Relaxed crystal structures

Mn2FeGe3 (P3), relaxed in r2SCAN:
{"group": "P3", "cell": {"a": 6.78, "c": 8.346}, "sites": [["Fe", "1a", 0, 0, 0], ["Mn", "1c", "2/3", "1/3", 0.3541], ["Mn", "1b", "1/3", "2/3", 0.6931], ["Fe", "3d", 0.0099, 0.2607, 0.4977], ["Mn", "3d", 0.6866, 0.595, 0.8298], ["Mn", "3d", 0.3558, 0.9226, 0.1665], ["Ge", "1a", 0, 0, 0.7097], ["Ge", "1c", "2/3", "1/3", 0.0584], ["Ge", "1b", "1/3", "2/3", 0.3964], ["Ge", "3d", 0.099, 0.7101, 0.9313], ["Ge", "3d", 0.7753, 0.0375, 0.269], ["Ge", "3d", 0.4318, 0.3745, 0.5951]]}
